Relaxed surfaces of TiC (Fm-3m)

Miller indices refer to the conventional cell with roughly a = 4.3 Å. A slab's termination, or an adsorbate's site, needn't be the most stable one. Unless it was free, the lattice is the bulk crystal's, which may come from another functional.

A (100) slab with OH added as an adsorbate (16 C, 1 H, 1 O and 16 Ti atoms), relaxed in RPBE with the first 16 atoms held:
34
Lattice="6.1652 0 0 0 6.1652 0 0 0 21.2392" pbc="T T F"
C 1.541 1.541 6.059
C 4.624 1.541 6.059
C 1.541 4.624 6.059
C 4.624 4.624 6.059
Ti 0 0 6.183
Ti 3.083 0 6.183
Ti 0 3.083 6.183
Ti 3.083 3.083 6.183
C 0 0 8.28
C 3.083 0 8.28
Ti 1.541 1.541 8.296
Ti 4.624 1.541 8.296
C 0 3.083 8.28
C 3.083 3.083 8.28
Ti 1.541 4.624 8.296
Ti 4.624 4.624 8.296
C 1.539 1.544 10.419
C 4.623 4.625 10.438
Ti 0.015 0.015 10.462
Ti 3.069 0.014 10.462
C 4.623 1.541 10.469
Ti 0.018 3.065 10.462
Ti 3.068 3.067 10.462
C 1.541 4.625 10.469
Ti 4.624 4.624 12.543
Ti 4.622 1.542 12.558
Ti 1.541 4.626 12.558
C 3.104 3.109 12.661
C 6.143 3.104 12.673
C 6.139 6.143 12.661
C 3.092 6.156 12.666
Ti 1.541 1.541 12.91
O 1.516 1.566 14.78
H 0.956 2.126 15.337

A (100) slab with OH added as an adsorbate (16 C, 1 H, 1 O and 16 Ti atoms), relaxed in RPBE with the first 16 atoms held:
34
Lattice="6.1652 0 0 0 6.1652 0 0 0 21.2392" pbc="T T F"
C 1.541 1.541 6.059
C 4.624 1.541 6.059
C 1.541 4.624 6.059
C 4.624 4.624 6.059
Ti 0 0 6.183
Ti 3.083 0 6.183
Ti 0 3.083 6.183
Ti 3.083 3.083 6.183
C 0 0 8.28
C 3.083 0 8.28
Ti 1.541 1.541 8.296
Ti 4.624 1.541 8.296
C 0 3.083 8.28
C 3.083 3.083 8.28
Ti 1.541 4.624 8.296
Ti 4.624 4.624 8.296
Ti 0.022 0 10.447
Ti 3.06 0 10.443
C 4.623 1.557 10.44
C 4.623 4.609 10.439
C 1.539 1.542 10.479
Ti 0.011 3.083 10.456
Ti 3.072 3.083 10.454
C 1.539 4.623 10.479
C 3.198 0 12.545
Ti 4.616 1.539 12.52
Ti 4.617 4.626 12.521
C 6.029 0 12.561
Ti 1.545 1.507 12.689
C 0.033 3.083 12.696
C 3.046 3.082 12.688
Ti 1.544 4.659 12.69
O 1.529 6.164 14.324
H 0.638 6.165 14.719

A (100) slab (16 C and 16 Ti atoms), relaxed in RPBE with the first 16 atoms held:
32
Lattice="6.1652 0 0 0 6.1652 0 0 0 21.2392" pbc="T T F"
C 1.541 1.541 6.059
C 4.624 1.541 6.059
C 1.541 4.624 6.059
C 4.624 4.624 6.059
Ti 0 0 6.183
Ti 3.083 0 6.183
Ti 0 3.083 6.183
Ti 3.083 3.083 6.183
C 0 0 8.28
C 3.083 0 8.28
Ti 1.541 1.541 8.296
Ti 4.624 1.541 8.296
C 0 3.083 8.28
C 3.083 3.083 8.28
Ti 1.541 4.624 8.296
Ti 4.624 4.624 8.296
Ti 0 0 10.44
Ti 3.083 0 10.44
Ti 0 3.083 10.44
Ti 3.083 3.083 10.44
C 1.541 1.541 10.459
C 4.624 1.541 10.459
C 1.541 4.624 10.459
C 4.624 4.624 10.459
Ti 1.541 1.541 12.555
Ti 4.624 1.541 12.555
Ti 1.541 4.624 12.555
Ti 4.624 4.624 12.555
C 0 0 12.679
C 3.082 0 12.68
C 0 3.083 12.679
C 3.082 3.083 12.679
